Relaxed structures: Fm-3m NaF(100) on Fm-3m KF(100)

5 cells of NaF(100) on 4 of KF(100), with [031] along [011]; the film is strained by +3.8% and +3.8% in the plane and −1.2% along its normal. The learned potential PET-MAD placed the film on the substrate, for up to three pairs of terminations. DFT then relaxed up to 6 Å on each side of the interface, with the rest of the substrate held and the rest of the film rigid, and the same atoms of each slab alone.

The interface (68 F, 28 K and 40 Na atoms), relaxed in r2SCAN+rVV10:
136
Lattice="7.4622 0 0 0 7.4622 0 0 0 48" pbc="T T F"
K 0 0 6.784
K 3.731 0 6.784
F 1.865 1.864 6.806
F 5.596 1.864 6.806
K 0 3.731 6.784
K 3.731 3.731 6.784
F 1.865 5.595 6.806
F 5.596 5.595 6.806
F 0.004 0.005 9.418
F 3.735 0.005 9.418
K 1.875 1.873 9.43
K 5.606 1.873 9.43
F 0.004 3.737 9.418
F 3.735 3.737 9.418
K 1.875 5.604 9.43
K 5.606 5.604 9.43
K 0 0 12.074
K 3.731 0 12.074
F 1.866 1.866 12.074
F 5.597 1.866 12.074
K 0 3.731 12.074
K 3.731 3.731 12.074
F 1.866 5.597 12.074
F 5.597 5.597 12.074
F 0 0 14.712
F 3.731 0 14.712
K 1.866 1.866 14.712
K 5.597 1.866 14.712
F 0 3.731 14.712
F 3.731 3.731 14.712
K 1.866 5.597 14.712
K 5.597 5.597 14.712
K 0 0 17.351
K 3.731 0 17.351
F 1.866 1.866 17.351
F 5.597 1.866 17.351
K 0 3.731 17.351
K 3.731 3.731 17.351
F 1.866 5.597 17.351
F 5.597 5.597 17.351
K 1.865 1.864 19.999
K 5.595 1.866 19.958
F 0.016 3.742 20.018
F 3.718 3.748 20.009
K 1.864 5.597 20.02
K 5.597 5.596 19.998
F 0.01 7.446 20.011
F 3.715 7.45 20.004
F 5.578 1.882 22.491
K 3.682 0.051 22.63
F 1.849 1.847 22.639
K 0.055 3.685 22.644
K 3.779 3.791 22.633
F 5.597 5.619 22.639
K 7.413 7.417 22.637
F 1.879 5.594 22.803
Na 1.986 5.55 25.178
F 2.854 0.295 25.344
Na 0.581 1.153 25.419
Na 3.504 2.481 25.438
F 1.173 3.356 25.359
F 4.205 4.697 25.355
F 7.259 6.377 25.351
Na 5.07 6.987 25.407
F 5.77 1.806 25.473
Na 6.409 4.08 25.456
Na 2.775 0.285 27.632
Na 1.257 3.342 27.634
Na 4.211 4.787 27.636
F 2.009 5.549 27.612
Na 7.269 6.308 27.632
F 0.555 1.084 27.657
Na 5.753 1.804 27.678
F 3.486 2.541 27.661
F 6.47 4.078 27.67
F 5.012 7.007 27.652
F 2.766 0.313 29.91
Na 0.532 1.073 29.91
F 5.746 1.811 29.921
Na 3.498 2.554 29.91
F 1.262 3.315 29.91
Na 6.484 4.062 29.913
F 4.241 4.793 29.911
Na 2.011 5.546 29.9
F 7.244 6.299 29.91
Na 5.003 7.027 29.908
Na 2.759 0.322 32.173
F 0.521 1.068 32.173
Na 5.744 1.814 32.173
F 3.506 2.56 32.173
Na 1.267 3.306 32.173
F 6.49 4.053 32.173
Na 4.252 4.799 32.173
F 2.013 5.545 32.173
Na 7.237 6.291 32.173
F 4.998 7.037 32.173
F 2.759 0.322 34.418
Na 0.521 1.068 34.418
F 5.744 1.814 34.418
Na 3.506 2.56 34.418
F 1.267 3.306 34.418
Na 6.49 4.053 34.418
F 4.252 4.799 34.418
Na 2.013 5.545 34.418
F 7.237 6.291 34.418
Na 4.998 7.037 34.418
Na 2.759 0.322 36.664
F 0.521 1.068 36.664
Na 5.744 1.814 36.664
F 3.506 2.56 36.664
Na 1.267 3.306 36.664
F 6.49 4.053 36.664
Na 4.252 4.799 36.664
F 2.013 5.545 36.664
Na 7.237 6.291 36.664
F 4.998 7.037 36.664
F 2.764 0.325 38.927
Na 0.527 1.072 38.93
F 5.748 1.817 38.927
Na 3.512 2.564 38.93
F 1.271 3.31 38.927
Na 6.497 4.057 38.93
F 4.256 4.802 38.927
Na 2.02 5.549 38.93
F 7.241 6.295 38.927
Na 5.005 7.042 38.93
Na 2.76 0.321 41.178
F 0.521 1.068 41.209
Na 5.745 1.813 41.178
F 3.506 2.56 41.209
Na 1.267 3.306 41.178
F 6.491 4.053 41.209
Na 4.252 4.798 41.178
F 2.013 5.545 41.209
Na 7.237 6.291 41.178
F 4.998 7.038 41.209

The strained slab of Fm-3m NaF(100) alone (40 F and 40 Na atoms), relaxed in r2SCAN+rVV10:
80
Lattice="7.4622 0 0 0 7.4622 0 0 0 30.24" pbc="T T F"
F 2.757 0.329 7.198
Na 0.521 1.075 7.229
F 5.743 1.821 7.198
Na 3.504 2.57 7.228
F 1.265 3.314 7.2
Na 6.488 4.059 7.231
F 4.248 4.804 7.2
Na 2.012 5.551 7.231
F 7.233 6.3 7.199
Na 4.995 7.046 7.231
Na 2.755 0.323 9.477
F 0.517 1.073 9.481
Na 5.742 1.814 9.48
F 3.503 2.564 9.483
Na 1.264 3.307 9.479
F 6.485 4.057 9.485
Na 4.248 4.796 9.482
F 2.006 5.55 9.482
Na 7.233 6.294 9.479
F 4.993 7.041 9.483
F 2.757 0.323 11.744
Na 0.516 1.067 11.745
F 5.742 1.815 11.744
Na 3.502 2.558 11.745
F 1.264 3.308 11.745
Na 6.489 4.052 11.744
F 4.247 4.8 11.746
Na 2.01 5.546 11.745
F 7.233 6.294 11.745
Na 4.993 7.036 11.744
Na 2.757 0.322 14.007
F 0.519 1.068 14.007
Na 5.742 1.814 14.007
F 3.504 2.56 14.007
Na 1.265 3.307 14.007
F 6.488 4.053 14.007
Na 4.25 4.799 14.007
F 2.011 5.545 14.007
Na 7.235 6.291 14.007
F 4.996 7.038 14.007
F 2.757 0.322 16.253
Na 0.519 1.068 16.253
F 5.742 1.814 16.253
Na 3.504 2.56 16.253
F 1.265 3.307 16.253
Na 6.488 4.053 16.253
F 4.25 4.799 16.253
Na 2.011 5.545 16.253
F 7.235 6.291 16.253
Na 4.996 7.038 16.253
Na 2.757 0.322 18.498
F 0.519 1.068 18.498
Na 5.742 1.814 18.498
F 3.504 2.56 18.498
Na 1.265 3.307 18.498
F 6.488 4.053 18.498
Na 4.25 4.799 18.498
F 2.011 5.545 18.498
Na 7.235 6.291 18.498
F 4.996 7.038 18.498
F 2.762 0.325 20.761
Na 0.525 1.072 20.764
F 5.747 1.818 20.761
Na 3.51 2.564 20.764
F 1.269 3.31 20.761
Na 6.495 4.057 20.764
F 4.254 4.803 20.761
Na 2.018 5.549 20.764
F 7.239 6.295 20.761
Na 5.003 7.042 20.764
Na 2.758 0.321 23.012
F 0.519 1.068 23.043
Na 5.742 1.813 23.012
F 3.504 2.561 23.043
Na 1.265 3.306 23.012
F 6.489 4.053 23.043
Na 4.25 4.798 23.012
F 2.011 5.545 23.043
Na 7.235 6.291 23.012
F 4.996 7.038 23.043
